Relaxed surfaces of Mn4Ir3Ga (I-4m2)

Miller indices refer to the conventional cell with roughly a = 3.8 Å, c = 14.8 Å. A slab's termination, or an adsorbate's site, needn't be the most stable one. Unless it was free, the lattice is the bulk crystal's, which may come from another functional.

A (001) slab (2 Ga, 6 Ir and 8 Mn atoms), relaxed in r2SCAN with the first 8 atoms held:
16
Lattice="3.7744 0 0 0 3.7744 0 0 0 27.9862" pbc="T T F"
Ir 0 0 10.966
Mn 1.887 1.887 11.068
Ir 1.887 0 13.018
Ga 0 1.887 13.018
Mn 0 0 14.968
Ir 1.887 1.887 15.071
Mn 1.887 0 16.941
Mn 0 1.887 16.904
Mn 1.887 1.887 7.073
Ir 0 0 7.343
Mn 1.887 0 9.098
Mn 0 1.887 9.123
Ir 1.887 1.887 18.759
Mn 0 0 18.898
Ir 0 1.887 20.745
Ga 1.887 0 20.898

A (116) slab (12 Ga, 36 Ir and 48 Mn atoms, net moment 0.7 μB), relaxed in r2SCAN:
96
Lattice="5.3378 0 0 0 22.3671 0 0 0 25.5" pbc="T T F"
Ga 3.972 20.638 7.25
Ir 1.273 20.622 7.37
Mn 2.531 0.506 7.615
Mn 2.697 11.56 7.627
Ir 0.044 11.95 7.746
Ir 5.241 0.596 7.798
Mn 1.263 2.922 7.993
Mn 1.402 14.141 7.976
Mn 4.06 14.135 8.022
Mn 3.931 2.914 8.074
Mn 0.063 16.427 8.536
Mn 5.322 5.228 8.61
Ir 2.775 16.306 8.611
Ir 2.654 5.091 8.691
Ga 1.48 18.637 8.888
Ir 4.129 18.708 8.944
Ga 1.38 7.479 9.007
Ir 4.021 7.414 9.186
Mn 5.257 9.769 9.253
Ir 2.599 9.764 9.529
Mn 0.029 21.003 9.571
Ir 2.694 21.095 9.63
Mn 1.333 12.124 9.896
Mn 3.997 12.116 9.885
Mn 1.303 1.001 9.975
Mn 3.969 0.967 9.98
Ir 5.311 3.209 10.329
Ir 0.037 14.392 10.305
Mn 2.698 14.453 10.374
Mn 2.632 3.259 10.46
Ir 1.332 16.805 10.87
Ga 4.04 16.783 10.893
Ga 3.98 5.55 10.992
Ir 1.283 5.581 10.999
Mn 2.705 19.099 11.3
Mn 2.641 7.867 11.428
Ir 0.021 19.158 11.404
Ir 5.323 7.98 11.46
Mn 1.293 10.187 11.758
Mn 3.973 10.215 11.77
Mn 1.357 21.422 11.857
Mn 4.03 21.444 11.865
Ir 2.653 12.474 12.133
Mn 5.328 12.508 12.211
Ir 2.674 1.301 12.259
Mn 0.012 1.382 12.293
Ga 1.34 14.859 12.69
Ir 4.025 14.854 12.714
Ga 1.34 3.687 12.81
Ir 4.025 3.691 12.786
Mn 0.012 17.163 13.207
Ir 2.674 17.245 13.241
Mn 5.328 6.038 13.289
Ir 2.653 6.072 13.367
Mn 1.357 19.491 13.643
Mn 4.03 19.468 13.635
Mn 3.973 8.33 13.73
Mn 1.293 8.359 13.742
Ir 5.323 10.565 14.04
Mn 2.641 10.679 14.072
Ir 0.021 21.755 14.096
Mn 2.705 21.813 14.2
Ir 1.283 12.965 14.501
Ga 3.98 12.996 14.508
Ir 1.332 1.741 14.63
Ga 4.04 1.762 14.607
Mn 2.632 15.287 15.04
Mn 2.698 4.092 15.126
Ir 0.037 4.154 15.195
Ir 5.311 15.337 15.171
Mn 1.303 17.545 15.525
Mn 3.969 17.579 15.52
Mn 1.333 6.422 15.604
Mn 3.997 6.43 15.615
Ir 2.694 19.818 15.87
Mn 0.029 19.91 15.929
Ir 2.599 8.782 15.971
Mn 5.257 8.777 16.247
Ir 4.021 11.132 16.314
Ga 1.38 11.067 16.493
Ir 4.129 22.205 16.556
Ga 1.48 22.275 16.612
Ir 2.654 13.455 16.809
Ir 2.775 2.24 16.889
Mn 5.322 13.318 16.89
Mn 0.063 2.119 16.964
Mn 3.931 15.632 17.426
Mn 1.402 4.404 17.524
Mn 4.06 4.41 17.478
Mn 1.263 15.623 17.507
Ir 5.241 17.949 17.702
Ir 0.044 6.596 17.754
Mn 2.697 6.986 17.873
Mn 2.531 18.04 17.885
Ir 1.273 20.291 18.13
Ga 3.972 20.275 18.25
